Relaxed structures: P4/nmm BaHCl(001) on Pbca HfO2(001)

5 cells of BaHCl(001) on 2 of HfO2(001), with [2-10] along [010]; the film is strained by +3.1% and +2.0% in the plane and −3.0% along its normal. The learned potential PET-MAD placed the film on the substrate, for up to three pairs of terminations. DFT then relaxed up to 6 Å on each side of the interface, with the rest of the substrate held and the rest of the film rigid, and the same atoms of each slab alone.

The interface (30 Ba, 30 Cl, 30 H, 56 Hf and 112 O atoms), relaxed in r2SCAN+rVV10:
258
Lattice="0 9.9676 0 -10.074 0 0 0 0 51.84" pbc="T T F"
O -7.454 4.955 6.818
O -2.417 4.955 6.818
O -5.141 9.943 6.821
O -0.104 9.943 6.821
O -9.768 2.807 7.082
O -4.731 2.807 7.082
O -7.86 7.791 7.081
O -2.823 7.791 7.081
Hf -6.286 3.776 7.845
Hf -1.249 3.776 7.845
Hf -6.305 8.76 7.847
Hf -1.268 8.76 7.847
Hf -9.107 1.214 8.021
Hf -4.07 1.214 8.021
Hf -8.519 6.196 8.02
Hf -3.482 6.196 8.02
O -7.177 2.089 8.428
O -2.14 2.089 8.428
O -5.412 7.073 8.427
O -0.374 7.073 8.427
O -9.982 4.8 9.145
O -4.945 4.8 9.145
O -7.644 9.782 9.146
O -2.607 9.782 9.146
O -7.476 4.78 9.323
O -2.439 4.78 9.323
O -5.113 9.766 9.324
O -0.076 9.766 9.324
O -9.649 2.192 9.783
O -4.612 2.192 9.783
O -7.979 7.175 9.781
O -2.942 7.175 9.781
Hf -6.386 1.139 10.297
Hf -1.349 1.139 10.297
Hf -6.202 6.123 10.294
Hf -1.165 6.123 10.294
Hf -8.776 3.841 10.679
Hf -3.739 3.841 10.679
Hf -8.851 8.825 10.679
Hf -3.814 8.825 10.679
O -6.966 2.874 11.175
O -1.929 2.874 11.175
O -5.626 7.86 11.175
O -0.589 7.86 11.175
O -7.599 0.21 11.725
O -2.562 0.21 11.725
O -10.028 5.194 11.724
O -4.991 5.194 11.724
O -5.088 0.265 11.895
O -0.051 0.265 11.895
O -7.502 5.249 11.894
O -2.465 5.249 11.894
O -9.412 2.902 12.475
O -4.375 2.902 12.475
O -8.218 7.885 12.475
O -3.181 7.885 12.475
Hf -6.267 3.836 12.937
Hf -1.23 3.836 12.937
Hf -6.325 8.819 12.937
Hf -1.288 8.819 12.937
Hf -8.786 1.148 13.303
Hf -3.749 1.148 13.303
Hf -8.844 6.132 13.303
Hf -3.807 6.132 13.303
O -6.893 2.082 13.765
O -1.856 2.082 13.765
O -5.699 7.066 13.765
O -0.662 7.066 13.765
O -7.568 4.749 14.362
O -2.531 4.749 14.362
O -10.062 9.733 14.362
O -5.025 9.733 14.362
O -5.049 4.749 14.485
O -0.012 4.749 14.485
O -7.543 9.733 14.485
O -2.506 9.733 14.485
O -9.412 2.082 15.082
O -4.375 2.082 15.082
O -8.218 7.066 15.082
O -3.181 7.066 15.082
Hf -6.267 1.148 15.544
Hf -1.23 1.148 15.544
Hf -6.325 6.132 15.544
Hf -1.288 6.132 15.544
Hf -8.786 3.836 15.91
Hf -3.749 3.836 15.91
Hf -8.844 8.819 15.91
Hf -3.807 8.819 15.91
O -6.893 2.902 16.372
O -1.856 2.902 16.372
O -5.699 7.885 16.372
O -0.662 7.885 16.372
O -7.568 0.234 16.969
O -2.531 0.234 16.969
O -10.062 5.218 16.969
O -5.025 5.218 16.969
O -5.049 0.234 17.092
O -0.012 0.234 17.092
O -7.543 5.218 17.092
O -2.506 5.218 17.092
O -9.412 2.902 17.689
O -4.375 2.902 17.689
O -8.218 7.885 17.689
O -3.181 7.885 17.689
Hf -6.267 3.836 18.151
Hf -1.23 3.836 18.151
Hf -6.325 8.819 18.151
Hf -1.288 8.819 18.151
Hf -8.786 1.148 18.517
Hf -3.749 1.148 18.517
Hf -8.844 6.132 18.517
Hf -3.807 6.132 18.517
O -6.893 2.082 18.979
O -1.856 2.082 18.979
O -5.699 7.066 18.979
O -0.662 7.066 18.979
O -2.576 4.709 19.549
O -7.611 4.719 19.551
O -10.021 9.699 19.561
O -4.99 9.697 19.57
O -0.049 4.778 19.717
O -2.474 9.74 19.734
O -7.5 9.771 19.747
O -5.096 4.774 19.754
O -3.129 7.082 20.248
O -9.471 2.101 20.276
O -4.437 2.08 20.275
O -8.14 7.105 20.266
Hf -1.223 1.126 20.763
Hf -6.251 1.158 20.808
Hf -6.326 6.173 20.79
Hf -1.312 6.155 20.758
Hf -8.856 3.843 21.106
Hf -3.893 3.819 21.156
Hf -3.712 8.809 21.166
Hf -8.713 8.856 21.166
O -7.081 2.827 21.686
O -2.096 2.755 21.656
O -5.476 7.777 21.724
O -0.355 7.754 21.692
O -2.593 5.129 22.104
O -7.61 5.194 22.128
O -10.005 0.228 22.163
O -4.965 0.161 22.207
O -0.1 5.162 22.236
O -7.48 0.25 22.341
O -2.453 0.192 22.303
O -5.115 5.198 22.349
O -2.802 7.742 22.81
O -9.681 2.899 22.942
O -4.653 2.855 22.931
O -7.871 7.878 22.899
Hf -1.483 3.764 23.34
Hf -1.013 8.831 23.445
Hf -6.554 3.888 23.487
Hf -8.917 6.29 23.454
Hf -6.069 8.806 23.545
Hf -3.777 1.209 23.647
Hf -8.785 1.281 23.644
Hf -3.705 6.157 23.589
O -7.206 2.263 24.385
O -2.299 2.327 24.441
O -0.262 7.267 24.363
O -5.037 7.37 24.457
O -9.873 0.016 24.649
O -7.891 5.107 24.621
O -2.39 5.077 24.596
O -5.224 0.334 24.693
Cl -2.614 9.4 25.397
Cl -5.176 4.406 25.678
Cl -7.409 8.529 25.933
Cl -9.513 2.606 26.254
Ba -6.424 1.506 26.939
Cl -1.314 6.523 26.968
Ba -2.292 3.592 27.07
Ba -8.406 5.477 27.241
Ba -4.373 7.475 27.205
Ba -0.188 9.449 27.259
H -4.352 2.456 28.371
H -7.298 3.498 28.547
H -5.322 9.527 28.484
H -8.255 0.52 28.597
H -1.392 1.491 28.559
H -3.53 5.413 28.607
H -6.351 6.456 28.578
H -2.433 8.643 28.637
H -0.284 4.416 28.721
H -9.188 7.54 28.705
Ba -9.371 2.482 30.031
Ba -1.325 6.499 30.021
Ba -3.347 0.558 30.073
Ba -5.365 4.452 30.089
Ba -7.296 8.502 30.102
Cl -6.346 1.506 31.019
Cl -2.317 3.5 31.019
Cl -8.361 5.493 31.019
Cl -4.331 7.487 31.019
Cl -0.302 9.48 31.019
Cl -3.323 0.508 33.221
Cl -9.368 2.502 33.221
Cl -5.338 4.495 33.221
Cl -1.309 6.489 33.221
Cl -7.353 8.482 33.221
Ba -6.346 1.506 34.171
Ba -2.317 3.499 34.171
Ba -8.361 5.493 34.171
Ba -4.332 7.486 34.171
Ba -0.302 9.48 34.171
H -8.36 0.51 35.608
H -1.31 1.507 35.607
H -4.331 2.503 35.608
H -7.354 3.5 35.607
H -0.301 4.497 35.608
H -3.325 5.494 35.607
H -6.346 6.49 35.608
H -9.369 7.487 35.607
H -2.316 8.484 35.608
H -5.339 9.481 35.607
Ba -3.324 0.51 37.045
Ba -9.368 2.504 37.045
Ba -5.339 4.497 37.045
Ba -1.309 6.491 37.045
Ba -7.354 8.484 37.045
Cl -6.346 1.506 37.994
Cl -2.317 3.5 37.994
Cl -8.361 5.493 37.994
Cl -4.331 7.487 37.994
Cl -0.302 9.48 37.994
Cl -3.323 0.508 40.196
Cl -9.368 2.502 40.196
Cl -5.338 4.495 40.196
Cl -1.309 6.489 40.196
Cl -7.353 8.482 40.196
Ba -6.354 1.507 41.138
Ba -2.325 3.501 41.138
Ba -8.369 5.494 41.138
Ba -4.339 7.487 41.138
Ba -0.31 9.481 41.138
H -8.368 0.508 42.557
H -1.316 1.504 42.555
H -4.339 2.502 42.557
H -7.361 3.497 42.555
H -0.309 4.495 42.557
H -3.331 5.491 42.555
H -6.353 6.489 42.557
H -9.375 7.484 42.555
H -2.324 8.482 42.557
H -5.346 9.478 42.555
Ba -3.329 0.511 43.989
Ba -9.373 2.504 43.989
Ba -5.344 4.498 43.989
Ba -1.314 6.491 43.989
Ba -7.359 8.485 43.989
Cl -6.352 1.507 44.965
Cl -2.322 3.501 44.965
Cl -8.367 5.494 44.965
Cl -4.337 7.487 44.965
Cl -0.307 9.481 44.965

The strained slab of P4/nmm BaHCl(001) alone (30 Ba, 30 Cl and 30 H atoms), relaxed in r2SCAN+rVV10:
90
Lattice="0 9.9676 0 -10.074 0 0 0 0 32" pbc="T T F"
Cl -9.353 2.488 6.648
Cl -5.322 4.481 6.648
Cl -1.295 6.478 6.644
Cl -7.339 8.471 6.646
Cl -3.315 0.489 6.661
Ba -6.332 1.497 7.623
Ba -2.3 3.491 7.623
Ba -8.344 5.486 7.621
Ba -4.312 7.482 7.618
Ba -0.286 9.471 7.624
H -8.348 0.494 9.054
H -1.296 1.493 9.052
H -4.318 2.489 9.054
H -7.34 3.486 9.052
H -0.288 4.482 9.052
H -3.309 5.48 9.051
H -6.332 6.476 9.051
H -9.355 7.472 9.052
H -2.302 8.467 9.055
H -5.326 9.464 9.052
Ba -3.308 0.497 10.466
Ba -9.354 2.491 10.468
Ba -5.323 4.486 10.466
Ba -1.294 6.478 10.469
Ba -7.337 8.471 10.468
Cl -6.333 1.49 11.41
Cl -2.303 3.484 11.41
Cl -8.348 5.477 11.41
Cl -4.318 7.471 11.41
Cl -0.289 9.464 11.41
Cl -3.31 0.492 13.613
Cl -9.355 2.486 13.613
Cl -5.325 4.479 13.613
Cl -1.295 6.473 13.613
Cl -7.34 8.466 13.613
Ba -6.333 1.49 14.562
Ba -2.304 3.483 14.562
Ba -8.348 5.477 14.562
Ba -4.318 7.47 14.562
Ba -0.289 9.464 14.562
H -8.347 0.494 16
H -1.297 1.491 15.998
H -4.317 2.487 16
H -7.341 3.484 15.998
H -0.288 4.481 16
H -3.311 5.478 15.998
H -6.332 6.474 16
H -9.356 7.471 15.998
H -2.303 8.468 16
H -5.326 9.465 15.998
Ba -3.311 0.494 17.436
Ba -9.355 2.488 17.436
Ba -5.325 4.481 17.436
Ba -1.296 6.475 17.436
Ba -7.34 8.468 17.436
Cl -6.333 1.49 18.385
Cl -2.303 3.484 18.385
Cl -8.348 5.477 18.385
Cl -4.318 7.471 18.385
Cl -0.289 9.464 18.385
Cl -3.31 0.492 20.587
Cl -9.355 2.486 20.587
Cl -5.325 4.479 20.587
Cl -1.295 6.473 20.587
Cl -7.34 8.466 20.587
Ba -6.341 1.491 21.53
Ba -2.311 3.485 21.53
Ba -8.356 5.478 21.53
Ba -4.326 7.472 21.53
Ba -0.297 9.465 21.53
H -8.355 0.492 22.948
H -1.303 1.488 22.946
H -4.325 2.486 22.948
H -7.347 3.481 22.946
H -0.296 4.479 22.948
H -3.318 5.475 22.946
H -6.34 6.473 22.948
H -9.362 7.468 22.946
H -2.311 8.466 22.948
H -5.333 9.462 22.946
Ba -3.316 0.495 24.38
Ba -9.36 2.488 24.38
Ba -5.331 4.482 24.38
Ba -1.301 6.475 24.38
Ba -7.346 8.469 24.38
Cl -6.339 1.491 25.356
Cl -2.309 3.485 25.356
Cl -8.353 5.478 25.356
Cl -4.324 7.472 25.356
Cl -0.294 9.465 25.356
